Relaxed crystal structures

Zn2GeSiAs4 (I-4), relaxed in r2SCANh:
{"group": "I-4", "cell": {"a": 5.638, "c": 11.019}, "sites": [["Zn", "2a", 0, 0, 0], ["Zn", "2c", 0, 0.5, 0.25], ["Ge", "2b", 0, 0, 0.5], ["Si", "2d", 0, 0.5, 0.75], ["As", "8g", 0.2416, 0.2557, 0.6275]]}

Zn15SnGe8Si8As32 (P-4), relaxed in r2SCANh:
{"group": "P-4", "cell": {"a": 11.327, "c": 11.119}, "sites": [["Sn", "1a", 0, 0, 0], ["Zn", "1c", 0.5, 0.5, 0], ["Zn", "2g", 0, 0.5, -0.0003], ["Zn", "4h", 0.2508, 0.2505, 0.4997], ["Zn", "4h", -0.005, 0.2545, 0.2541], ["Zn", "4h", 0.5002, 0.2506, 0.2514], ["Ge", "1b", 0, 0, 0.5], ["Ge", "1d", 0.5, 0.5, 0.5], ["Ge", "2g", 0, 0.5, 0.4996], ["Ge", "4h", 0.2541, 0.2543, -0.0031], ["Si", "4h", 0.0038, 0.2531, 0.7466], ["Si", "4h", 0.5, 0.2506, 0.7492], ["As", "4h", 0.1366, 0.1304, 0.1372], ["As", "4h", 0.627, 0.1213, 0.1284], ["As", "4h", 0.129, 0.6192, 0.1279], ["As", "4h", 0.6272, 0.6202, 0.1293], ["As", "4h", 0.1222, 0.1294, 0.6269], ["As", "4h", 0.6213, 0.1292, 0.6275], ["As", "4h", 0.1213, 0.6283, 0.6275], ["As", "4h", 0.6214, 0.629, 0.6274]]}

Zn15PbGe8Si8As32 (P-4), no spin, relaxed in r2SCANh:
{"group": "P-4", "cell": {"a": 11.355, "c": 11.06}, "sites": [["Pb", "1a", 0, 0, 0], ["Zn", "1c", 0.5, 0.5, 0], ["Zn", "2g", 0, 0.5, 0], ["Zn", "4h", 0.2495, 0.2498, 0.4985], ["Zn", "4h", -0.0043, 0.2537, 0.2543], ["Zn", "4h", 0.5002, 0.2502, 0.2513], ["Ge", "1b", 0, 0, 0.5], ["Ge", "1d", 0.5, 0.5, 0.5], ["Ge", "2g", 0, 0.5, 0.4976], ["Ge", "4h", 0.2558, 0.2553, 0.0014], ["Si", "4h", -0.0007, 0.2554, 0.747], ["Si", "4h", 0.5001, 0.2504, 0.7495], ["As", "4h", 0.1469, 0.1399, 0.1458], ["As", "4h", 0.6286, 0.1229, 0.1268], ["As", "4h", 0.1305, 0.6214, 0.1269], ["As", "4h", 0.6254, 0.6183, 0.129], ["As", "4h", 0.1192, 0.1294, 0.6275], ["As", "4h", 0.6202, 0.1277, 0.6279], ["As", "4h", 0.12, 0.6254, 0.6248], ["As", "4h", 0.6209, 0.6286, 0.6264]]}

TiZn16Ge7Si8As32 (P-4), relaxed in r2SCANh:
{"group": "P-4", "cell": {"a": 11.266, "c": 11.066}, "sites": [["Zn", "1a", 0, 0, 0], ["Zn", "1c", 0.5, 0.5, 0], ["Zn", "2g", 0, 0.5, 0.0033], ["Zn", "4h", 0.2514, 0.2493, 0.5004], ["Zn", "4h", -0.0005, 0.2492, 0.2506], ["Zn", "4h", 0.5003, 0.2503, 0.25], ["Ti", "1b", 0, 0, 0.5], ["Ge", "1d", 0.5, 0.5, 0.5], ["Ge", "2g", 0, 0.5, 0.5002], ["Ge", "4h", 0.2501, 0.2502, 0.0001], ["Si", "4h", 0.0011, 0.2532, 0.7526], ["Si", "4h", 0.5006, 0.2496, 0.7494], ["As", "4h", 0.1298, 0.1217, 0.1275], ["As", "4h", 0.6264, 0.1225, 0.1247], ["As", "4h", 0.1292, 0.6227, 0.1287], ["As", "4h", 0.629, 0.6219, 0.1276], ["As", "4h", 0.1184, 0.1315, 0.6295], ["As", "4h", 0.6219, 0.1277, 0.6268], ["As", "4h", 0.1209, 0.6273, 0.6281], ["As", "4h", 0.6205, 0.6281, 0.6275]]}

RuZn16Ge8Si7As32 (P-4), relaxed in r2SCANh:
{"group": "P-4", "cell": {"a": 11.268, "c": 11.037}, "sites": [["Ru", "1a", 0, 0, 0], ["Si", "1c", 0.5, 0.5, 0], ["Si", "2g", 0, 0.5, -0.0008], ["Si", "4h", 0.2503, 0.2498, 0.4997], ["Zn", "4h", -0.0009, 0.2499, 0.2501], ["Zn", "4h", 0.5005, 0.2499, 0.2502], ["Zn", "1b", 0, 0, 0.5], ["Zn", "1d", 0.5, 0.5, 0.5], ["Zn", "2g", 0, 0.5, 0.4979], ["Zn", "4h", 0.2494, 0.2505, 0.0002], ["Ge", "4h", -0.0011, 0.2505, 0.7487], ["Ge", "4h", 0.4994, 0.2499, 0.7505], ["As", "4h", 0.1212, 0.1199, 0.1224], ["As", "4h", 0.6226, 0.1207, 0.1231], ["As", "4h", 0.122, 0.6212, 0.1218], ["As", "4h", 0.622, 0.6211, 0.1229], ["As", "4h", 0.1279, 0.1295, 0.6223], ["As", "4h", 0.6283, 0.1294, 0.6236], ["As", "4h", 0.128, 0.6274, 0.6212], ["As", "4h", 0.6278, 0.629, 0.6224]]}

Zn16PbGe8Si7As32 (P-4), relaxed in r2SCANh:
{"group": "P-4", "cell": {"a": 11.309, "c": 11.101}, "sites": [["Pb", "1a", 0, 0, 0], ["Si", "1c", 0.5, 0.5, 0], ["Si", "2g", 0, 0.5, 0.0005], ["Si", "4h", 0.2509, 0.2507, 0.5008], ["Zn", "4h", -0.0009, 0.2531, 0.2558], ["Zn", "4h", 0.5005, 0.2497, 0.2494], ["Zn", "1b", 0, 0, 0.5], ["Zn", "1d", 0.5, 0.5, 0.5], ["Zn", "2g", 0, 0.5, 0.498], ["Zn", "4h", 0.2539, 0.2524, -0.0008], ["Ge", "4h", -0.0018, 0.2547, 0.7455], ["Ge", "4h", 0.5, 0.2506, 0.7502], ["As", "4h", 0.1351, 0.1344, 0.1372], ["As", "4h", 0.6226, 0.12, 0.1223], ["As", "4h", 0.1217, 0.6208, 0.1236], ["As", "4h", 0.6208, 0.6198, 0.1224], ["As", "4h", 0.1271, 0.1307, 0.6218], ["As", "4h", 0.6262, 0.1311, 0.6206], ["As", "4h", 0.129, 0.6257, 0.6189], ["As", "4h", 0.6277, 0.6286, 0.6233]]}

Zn16PbGe7Si8As32 (P-4), no spin, relaxed in r2SCANh:
{"group": "P-4", "cell": {"a": 11.309, "c": 11.067}, "sites": [["Zn", "1a", 0, 0, 0], ["Zn", "1c", 0.5, 0.5, 0], ["Zn", "2g", 0, 0.5, 0.0022], ["Zn", "4h", 0.2521, 0.2527, 0.4992], ["Zn", "4h", 0.0006, 0.2521, 0.2456], ["Zn", "4h", 0.4999, 0.2499, 0.2505], ["Pb", "1b", 0, 0, 0.5], ["Ge", "1d", 0.5, 0.5, 0.5], ["Ge", "2g", 0, 0.5, 0.4997], ["Ge", "4h", 0.2506, 0.2507, 0.0006], ["Si", "4h", 0.0015, 0.254, 0.7536], ["Si", "4h", 0.5003, 0.2505, 0.7498], ["As", "4h", 0.1305, 0.1213, 0.127], ["As", "4h", 0.6261, 0.1229, 0.1243], ["As", "4h", 0.1307, 0.6208, 0.1265], ["As", "4h", 0.6286, 0.6221, 0.1281], ["As", "4h", 0.1309, 0.1381, 0.639], ["As", "4h", 0.621, 0.1275, 0.6283], ["As", "4h", 0.1202, 0.6281, 0.6275], ["As", "4h", 0.6198, 0.627, 0.6274]]}

PdZn15Ge8Si8As32 (P-4), relaxed in r2SCANh:
{"group": "P-4", "cell": {"a": 11.306, "c": 10.95}, "sites": [["Pd", "1a", 0, 0, 0], ["Zn", "1c", 0.5, 0.5, 0], ["Zn", "2g", 0, 0.5, 0.0009], ["Zn", "4h", 0.2486, 0.2487, 0.501], ["Zn", "4h", 0, 0.2476, 0.2463], ["Zn", "4h", 0.5001, 0.2494, 0.2521], ["Ge", "1b", 0, 0, 0.5], ["Ge", "1d", 0.5, 0.5, 0.5], ["Ge", "2g", 0, 0.5, 0.4986], ["Ge", "4h", 0.2536, 0.2537, -0.0001], ["Si", "4h", -0.0009, 0.2497, 0.7538], ["Si", "4h", 0.5005, 0.2505, 0.7496], ["As", "4h", 0.1309, 0.1242, 0.1194], ["As", "4h", 0.6279, 0.123, 0.1271], ["As", "4h", 0.1301, 0.6217, 0.128], ["As", "4h", 0.6262, 0.6205, 0.1292], ["As", "4h", 0.1194, 0.1274, 0.6299], ["As", "4h", 0.6225, 0.1278, 0.6287], ["As", "4h", 0.1205, 0.6286, 0.6269], ["As", "4h", 0.621, 0.6285, 0.6264]]}

AuZn16Ge8Si8As31 (P1), relaxed in r2SCANh:
{"group": "P1", "cell": {"a": 11.204, "b": 11.306, "c": 13.577, "alpha": 66.23, "beta": 65.64, "gamma": 90.07}, "sites": [["Au", "1a", 0.0916, 0.0555, 0.1298], ["Zn", "1a", -0.0031, 0.0002, -0.0012], ["Zn", "1a", 0.4899, 0.0024, 0.0022], ["Zn", "1a", -0.0003, 0.505, -0.0031], ["Zn", "1a", 0.5004, 0.5007, -0.0005], ["Zn", "1a", 0.0024, -0.0032, 0.5002], ["Zn", "1a", 0.5043, 0.0053, 0.4943], ["Zn", "1a", -0.0023, 0.4868, 0.5079], ["Zn", "1a", 0.5001, 0.4995, 0.4999], ["Zn", "1a", 0.3676, 0.1237, 0.2469], ["Zn", "1a", 0.8706, 0.1264, 0.2511], ["Zn", "1a", 0.3752, 0.6237, 0.2506], ["Zn", "1a", 0.872, 0.6203, 0.2524], ["Zn", "1a", 0.3779, 0.1288, 0.7502], ["Zn", "1a", 0.8738, 0.1204, 0.7555], ["Zn", "1a", 0.381, 0.6377, 0.7424], ["Zn", "1a", 0.8753, 0.6261, 0.75], ["Ge", "1a", 0.2381, 0.269, -0.0116], ["Ge", "1a", 0.748, 0.25, 0], ["Ge", "1a", 0.2501, 0.7486, 0.0026], ["Ge", "1a", 0.7494, 0.7521, 0.0004], ["Ge", "1a", 0.251, 0.2496, 0.4992], ["Ge", "1a", 0.7515, 0.2462, 0.4995], ["Ge", "1a", 0.2498, 0.7508, 0.5004], ["Ge", "1a", 0.7494, 0.7453, 0.5025], ["Si", "1a", 0.1285, 0.3763, 0.2468], ["Si", "1a", 0.625, 0.3735, 0.2493], ["Si", "1a", 0.1048, 0.8528, 0.2636], ["Si", "1a", 0.6241, 0.8755, 0.2496], ["Si", "1a", 0.1268, 0.3807, 0.7472], ["Si", "1a", 0.6243, 0.3743, 0.7501], ["Si", "1a", 0.1263, 0.8793, 0.7503], ["Si", "1a", 0.625, 0.8759, 0.7507], ["As", "1a", 0.5644, 0.0582, 0.1275], ["As", "1a", 0.0652, 0.5582, 0.1273], ["As", "1a", 0.5677, 0.5584, 0.1273], ["As", "1a", 0.0654, 0.0594, 0.6278], ["As", "1a", 0.5654, 0.0579, 0.6272], ["As", "1a", 0.0653, 0.5596, 0.6261], ["As", "1a", 0.5644, 0.5577, 0.6284], ["As", "1a", 0.3078, 0.3169, 0.1207], ["As", "1a", 0.8106, 0.3158, 0.1242], ["As", "1a", 0.3022, 0.8109, 0.1333], ["As", "1a", 0.8083, 0.8132, 0.1304], ["As", "1a", 0.3081, 0.3146, 0.6271], ["As", "1a", 0.8056, 0.3059, 0.6323], ["As", "1a", 0.3107, 0.8224, 0.6232], ["As", "1a", 0.8077, 0.8141, 0.628], ["As", "1a", 0.187, 0.4333, 0.3727], ["As", "1a", 0.6851, 0.4301, 0.374], ["As", "1a", 0.1825, 0.9275, 0.372], ["As", "1a", 0.6909, 0.9322, 0.371], ["As", "1a", 0.1904, 0.4573, 0.8583], ["As", "1a", 0.6876, 0.4355, 0.8715], ["As", "1a", 0.1895, 0.9368, 0.8753], ["As", "1a", 0.6813, 0.9355, 0.8768], ["As", "1a", 0.4414, 0.1925, 0.3679], ["As", "1a", 0.9482, 0.191, 0.3697], ["As", "1a", 0.4428, 0.6927, 0.3731], ["As", "1a", 0.9318, 0.6698, 0.3868], ["As", "1a", 0.4364, 0.2001, 0.8745], ["As", "1a", 0.9448, 0.1963, 0.8741], ["As", "1a", 0.4432, 0.6941, 0.8726], ["As", "1a", 0.9427, 0.698, 0.8711]]}

AgZn16Ge8Si8As31 (P1), relaxed in r2SCANh:
{"group": "P1", "cell": {"a": 11.211, "b": 11.321, "c": 13.582, "alpha": 66.19, "beta": 65.63, "gamma": 90.1}, "sites": [["Ag", "1a", 0.0761, 0.0554, 0.1306], ["Zn", "1a", -0.0076, -0.0032, -0.0094], ["Zn", "1a", 0.4897, 0.0021, 0.0018], ["Zn", "1a", 0.0019, 0.5056, -0.0045], ["Zn", "1a", 0.4995, 0.5005, -0.0005], ["Zn", "1a", 0.0029, -0.0038, 0.4997], ["Zn", "1a", 0.5034, 0.0051, 0.495], ["Zn", "1a", -0.0024, 0.4864, 0.5085], ["Zn", "1a", 0.5001, 0.4998, 0.4999], ["Zn", "1a", 0.3669, 0.1243, 0.2469], ["Zn", "1a", 0.8572, 0.1313, 0.2592], ["Zn", "1a", 0.3744, 0.6238, 0.2506], ["Zn", "1a", 0.8728, 0.6201, 0.2534], ["Zn", "1a", 0.3781, 0.1295, 0.7504], ["Zn", "1a", 0.8739, 0.1206, 0.7546], ["Zn", "1a", 0.3815, 0.6377, 0.7422], ["Zn", "1a", 0.8755, 0.6259, 0.7497], ["Ge", "1a", 0.2352, 0.2648, -0.0084], ["Ge", "1a", 0.747, 0.25, 0.0002], ["Ge", "1a", 0.2502, 0.7486, 0.0028], ["Ge", "1a", 0.7486, 0.7509, 0.0003], ["Ge", "1a", 0.2511, 0.2496, 0.4992], ["Ge", "1a", 0.7508, 0.2468, 0.5003], ["Ge", "1a", 0.25, 0.7514, 0.4996], ["Ge", "1a", 0.7508, 0.7444, 0.5023], ["Si", "1a", 0.1287, 0.3765, 0.2465], ["Si", "1a", 0.6239, 0.3747, 0.2494], ["Si", "1a", 0.1061, 0.8553, 0.2611], ["Si", "1a", 0.6235, 0.8758, 0.2492], ["Si", "1a", 0.128, 0.3818, 0.7472], ["Si", "1a", 0.6232, 0.3737, 0.751], ["Si", "1a", 0.1265, 0.8789, 0.7495], ["Si", "1a", 0.6251, 0.876, 0.7506], ["As", "1a", 0.5637, 0.0582, 0.1275], ["As", "1a", 0.0651, 0.5582, 0.1272], ["As", "1a", 0.5662, 0.5584, 0.1275], ["As", "1a", 0.0656, 0.0592, 0.6274], ["As", "1a", 0.5652, 0.058, 0.6274], ["As", "1a", 0.0658, 0.5598, 0.6261], ["As", "1a", 0.5648, 0.5576, 0.6283], ["As", "1a", 0.3075, 0.317, 0.1205], ["As", "1a", 0.8095, 0.3187, 0.123], ["As", "1a", 0.3027, 0.8106, 0.1333], ["As", "1a", 0.8068, 0.8113, 0.131], ["As", "1a", 0.3081, 0.3147, 0.6271], ["As", "1a", 0.8048, 0.3061, 0.633], ["As", "1a", 0.3107, 0.8218, 0.623], ["As", "1a", 0.8077, 0.814, 0.6279], ["As", "1a", 0.1865, 0.4329, 0.3731], ["As", "1a", 0.6851, 0.4306, 0.3739], ["As", "1a", 0.1828, 0.9277, 0.3709], ["As", "1a", 0.6896, 0.9305, 0.372], ["As", "1a", 0.1923, 0.456, 0.859], ["As", "1a", 0.6871, 0.4357, 0.8717], ["As", "1a", 0.1903, 0.9366, 0.8739], ["As", "1a", 0.6816, 0.9353, 0.8767], ["As", "1a", 0.4414, 0.1926, 0.368], ["As", "1a", 0.9476, 0.1914, 0.3709], ["As", "1a", 0.4426, 0.6927, 0.3729], ["As", "1a", 0.9342, 0.6703, 0.3863], ["As", "1a", 0.4353, 0.1997, 0.8757], ["As", "1a", 0.9444, 0.1983, 0.8728], ["As", "1a", 0.4432, 0.6945, 0.8724], ["As", "1a", 0.9426, 0.6976, 0.871]]}

AuZn16Ge8Si8As31 (P1), relaxed in r2SCANh:
{"group": "P1", "cell": {"a": 11.2, "b": 11.303, "c": 11.089, "alpha": 90.9, "beta": 89.98, "gamma": 90.04}, "sites": [["Au", "1a", 0.1567, 0.1206, 0.1298], ["Zn", "1a", -0.003, 0.0004, -0.0014], ["Zn", "1a", 0.49, 0.0039, 0.0024], ["Zn", "1a", -0.0016, 0.5029, -0.0035], ["Zn", "1a", 0.4994, 0.5, -0.0001], ["Zn", "1a", 0.252, 0.2469, 0.4997], ["Zn", "1a", 0.7487, 0.2492, 0.4944], ["Zn", "1a", 0.254, 0.744, 0.5076], ["Zn", "1a", 0.75, 0.7495, 0.5006], ["Zn", "1a", -0.0033, 0.251, 0.2513], ["Zn", "1a", 0.49, 0.2464, 0.2468], ["Zn", "1a", -0.0015, 0.7469, 0.2527], ["Zn", "1a", 0.4998, 0.7492, 0.2503], ["Zn", "1a", 0.2527, 0.0035, 0.7506], ["Zn", "1a", 0.749, 0.0013, 0.755], ["Zn", "1a", 0.254, 0.5057, 0.7428], ["Zn", "1a", 0.7501, 0.5013, 0.7492], ["Ge", "1a", 0.2318, 0.2615, -0.0133], ["Ge", "1a", 0.7477, 0.2502, 0.0002], ["Ge", "1a", 0.2512, 0.7498, 0.0027], ["Ge", "1a", 0.7494, 0.7529, 0.001], ["Ge", "1a", -0.0011, -0.0032, 0.5036], ["Ge", "1a", 0.5014, -0.001, 0.5017], ["Ge", "1a", -0.0003, 0.4976, 0.4982], ["Ge", "1a", 0.5016, 0.499, 0.498], ["Si", "1a", 0.2358, -0.014, 0.265], ["Si", "1a", 0.7487, -0.0001, 0.2495], ["Si", "1a", 0.2515, 0.4995, 0.2468], ["Si", "1a", 0.7494, 0.4975, 0.2487], ["Si", "1a", -0.0015, 0.2539, 0.7461], ["Si", "1a", 0.501, 0.2509, 0.7484], ["Si", "1a", -0.0003, 0.7529, 0.7517], ["Si", "1a", 0.5014, 0.751, 0.752], ["As", "1a", 0.6279, 0.1218, 0.1276], ["As", "1a", 0.1286, 0.6217, 0.1273], ["As", "1a", 0.6308, 0.6221, 0.1272], ["As", "1a", 0.367, 0.3763, 0.1205], ["As", "1a", 0.8733, 0.3773, 0.1241], ["As", "1a", 0.3676, 0.8783, 0.1336], ["As", "1a", 0.8742, 0.8789, 0.1303], ["As", "1a", 0.3813, 0.3723, 0.625], ["As", "1a", 0.8758, 0.372, 0.6234], ["As", "1a", 0.3815, 0.8721, 0.6301], ["As", "1a", 0.8763, 0.8728, 0.6312], ["As", "1a", 0.1208, 0.1281, 0.6277], ["As", "1a", 0.6248, 0.1282, 0.6275], ["As", "1a", 0.1191, 0.6281, 0.6279], ["As", "1a", 0.6217, 0.628, 0.6275], ["As", "1a", 0.1189, 0.3851, 0.8573], ["As", "1a", 0.6236, 0.3722, 0.8717], ["As", "1a", 0.1267, 0.8737, 0.8751], ["As", "1a", 0.6194, 0.8747, 0.8774], ["As", "1a", 0.3749, 0.1379, 0.8725], ["As", "1a", 0.8811, 0.1334, 0.8742], ["As", "1a", 0.3794, 0.6301, 0.8725], ["As", "1a", 0.8768, 0.6329, 0.8721], ["As", "1a", 0.3693, 0.1128, 0.3736], ["As", "1a", 0.8758, 0.1174, 0.3707], ["As", "1a", 0.3734, 0.6196, 0.3727], ["As", "1a", 0.8709, 0.6177, 0.3729], ["As", "1a", 0.1324, 0.3764, 0.3698], ["As", "1a", 0.6249, 0.3756, 0.367], ["As", "1a", 0.1247, 0.8642, 0.3876], ["As", "1a", 0.6294, 0.8783, 0.3727]]}

AuZn16Ge8Si8As31 (P1), relaxed in HSE06:
{"group": "P1", "cell": {"a": 11.265, "b": 11.368, "c": 11.132, "alpha": 90.9, "beta": 89.98, "gamma": 90.05}, "sites": [["Au", "1a", 0.1588, 0.1206, 0.13], ["Zn", "1a", -0.0039, -0.0002, -0.0025], ["Zn", "1a", 0.4898, 0.004, 0.0025], ["Zn", "1a", -0.0015, 0.503, -0.0034], ["Zn", "1a", 0.4994, 0.5, 0.0001], ["Zn", "1a", 0.2522, 0.2467, 0.4998], ["Zn", "1a", 0.7487, 0.2493, 0.4944], ["Zn", "1a", 0.2542, 0.744, 0.5079], ["Zn", "1a", 0.7502, 0.7496, 0.5008], ["Zn", "1a", -0.0045, 0.2522, 0.2523], ["Zn", "1a", 0.4898, 0.2464, 0.2469], ["Zn", "1a", -0.0013, 0.747, 0.2529], ["Zn", "1a", 0.4999, 0.7492, 0.2505], ["Zn", "1a", 0.253, 0.0037, 0.7509], ["Zn", "1a", 0.7489, 0.0013, 0.7552], ["Zn", "1a", 0.2543, 0.5057, 0.7429], ["Zn", "1a", 0.7503, 0.5013, 0.7493], ["Ge", "1a", 0.2317, 0.2614, -0.0134], ["Ge", "1a", 0.7476, 0.2504, 0.0003], ["Ge", "1a", 0.2514, 0.7499, 0.003], ["Ge", "1a", 0.7494, 0.7529, 0.0012], ["Ge", "1a", -0.0009, -0.0031, 0.5039], ["Ge", "1a", 0.5016, -0.0009, 0.5021], ["Ge", "1a", -0.0002, 0.4977, 0.4984], ["Ge", "1a", 0.5016, 0.499, 0.4981], ["Si", "1a", 0.2362, -0.0141, 0.2653], ["Si", "1a", 0.7487, 0.0001, 0.2496], ["Si", "1a", 0.2516, 0.4997, 0.2468], ["Si", "1a", 0.7494, 0.4979, 0.2489], ["Si", "1a", -0.0015, 0.254, 0.7461], ["Si", "1a", 0.5012, 0.2511, 0.7485], ["Si", "1a", -0.0002, 0.753, 0.7518], ["Si", "1a", 0.5016, 0.751, 0.7522], ["As", "1a", 0.6287, 0.1218, 0.1278], ["As", "1a", 0.1294, 0.6217, 0.1275], ["As", "1a", 0.6315, 0.6221, 0.1275], ["As", "1a", 0.3659, 0.3763, 0.1205], ["As", "1a", 0.8721, 0.3779, 0.1243], ["As", "1a", 0.367, 0.8783, 0.1341], ["As", "1a", 0.8733, 0.8789, 0.1306], ["As", "1a", 0.3822, 0.3722, 0.6252], ["As", "1a", 0.8766, 0.3719, 0.6234], ["As", "1a", 0.3825, 0.8721, 0.6304], ["As", "1a", 0.8772, 0.8728, 0.6316], ["As", "1a", 0.1201, 0.1282, 0.628], ["As", "1a", 0.6241, 0.1284, 0.6277], ["As", "1a", 0.1183, 0.6282, 0.6282], ["As", "1a", 0.6211, 0.6282, 0.6277], ["As", "1a", 0.1188, 0.3845, 0.8573], ["As", "1a", 0.6235, 0.3716, 0.8718], ["As", "1a", 0.1269, 0.8727, 0.875], ["As", "1a", 0.6193, 0.8739, 0.8777], ["As", "1a", 0.3751, 0.139, 0.8725], ["As", "1a", 0.881, 0.1345, 0.874], ["As", "1a", 0.3796, 0.6309, 0.8727], ["As", "1a", 0.8769, 0.6338, 0.8722], ["As", "1a", 0.3694, 0.1117, 0.3739], ["As", "1a", 0.8757, 0.1165, 0.371], ["As", "1a", 0.3734, 0.6189, 0.3728], ["As", "1a", 0.871, 0.617, 0.3731], ["As", "1a", 0.1327, 0.3775, 0.37], ["As", "1a", 0.625, 0.3765, 0.367], ["As", "1a", 0.1249, 0.865, 0.3879], ["As", "1a", 0.6297, 0.8792, 0.3729]]}

Zn16GaGe8Si8As31 (P1), relaxed in r2SCANh:
{"group": "P1", "cell": {"a": 11.333, "b": 11.232, "c": 11.026, "alpha": 90.72, "beta": 90.03, "gamma": 90.08}, "sites": [["Ga", "1a", 0.1363, 0.1229, 0.1309], ["Zn", "1a", -0.0179, 0.0097, 0.007], ["Zn", "1a", 0.4985, 0.0007, -0.0002], ["Zn", "1a", 0.0026, 0.4996, -0.0023], ["Zn", "1a", 0.4989, 0.5025, -0.0018], ["Zn", "1a", 0.2503, 0.2484, 0.498], ["Zn", "1a", 0.7494, 0.2509, 0.5004], ["Zn", "1a", 0.2502, 0.7478, 0.5032], ["Zn", "1a", 0.7515, 0.7488, 0.501], ["Zn", "1a", -0.0178, 0.2416, 0.2408], ["Zn", "1a", 0.4983, 0.2495, 0.2492], ["Zn", "1a", 0.0026, 0.7493, 0.2517], ["Zn", "1a", 0.4988, 0.7462, 0.2517], ["Zn", "1a", 0.251, 0.0016, 0.752], ["Zn", "1a", 0.7496, -0.0008, 0.7492], ["Zn", "1a", 0.2501, 0.501, 0.7477], ["Zn", "1a", 0.7519, 0.5017, 0.7487], ["Ge", "1a", 0.2505, 0.2478, -0.0024], ["Ge", "1a", 0.7458, 0.252, -0.0021], ["Ge", "1a", 0.2508, 0.7522, 0.0026], ["Ge", "1a", 0.7494, 0.7498, 0.0005], ["Ge", "1a", 0.0023, -0.0018, 0.4999], ["Ge", "1a", 0.5012, -0.0011, 0.5029], ["Ge", "1a", 0.001, 0.496, 0.4962], ["Ge", "1a", 0.5004, 0.4992, 0.4991], ["Si", "1a", 0.2537, -0.0028, 0.2538], ["Si", "1a", 0.7462, -0.0019, 0.2522], ["Si", "1a", 0.2511, 0.4963, 0.2465], ["Si", "1a", 0.7489, 0.5003, 0.2493], ["Si", "1a", 0.0022, 0.2523, 0.7493], ["Si", "1a", 0.5012, 0.251, 0.7472], ["Si", "1a", 0.0007, 0.7545, 0.7538], ["Si", "1a", 0.5005, 0.7503, 0.7508], ["As", "1a", 0.6294, 0.1219, 0.1275], ["As", "1a", 0.1309, 0.6215, 0.1274], ["As", "1a", 0.6294, 0.6221, 0.1275], ["As", "1a", 0.374, 0.3779, 0.1239], ["As", "1a", 0.8685, 0.3804, 0.1233], ["As", "1a", 0.3754, 0.8758, 0.1296], ["As", "1a", 0.8694, 0.8762, 0.132], ["As", "1a", 0.3797, 0.3723, 0.6254], ["As", "1a", 0.8807, 0.3723, 0.6264], ["As", "1a", 0.3799, 0.8717, 0.6296], ["As", "1a", 0.8809, 0.8725, 0.6282], ["As", "1a", 0.122, 0.1279, 0.6276], ["As", "1a", 0.6235, 0.1282, 0.6276], ["As", "1a", 0.1208, 0.6281, 0.6285], ["As", "1a", 0.6213, 0.6279, 0.6275], ["As", "1a", 0.1264, 0.3725, 0.8703], ["As", "1a", 0.6218, 0.3744, 0.8699], ["As", "1a", 0.1224, 0.8807, 0.8829], ["As", "1a", 0.6233, 0.8716, 0.8735], ["As", "1a", 0.3819, 0.1316, 0.8698], ["As", "1a", 0.8752, 0.1338, 0.8693], ["As", "1a", 0.3769, 0.6309, 0.8717], ["As", "1a", 0.8799, 0.6308, 0.8732], ["As", "1a", 0.3762, 0.1187, 0.3752], ["As", "1a", 0.8696, 0.1171, 0.3756], ["As", "1a", 0.3707, 0.6181, 0.3737], ["As", "1a", 0.8737, 0.6195, 0.372], ["As", "1a", 0.1277, 0.369, 0.3618], ["As", "1a", 0.6286, 0.3783, 0.3712], ["As", "1a", 0.1318, 0.8754, 0.3756], ["As", "1a", 0.6269, 0.8759, 0.3747]]}
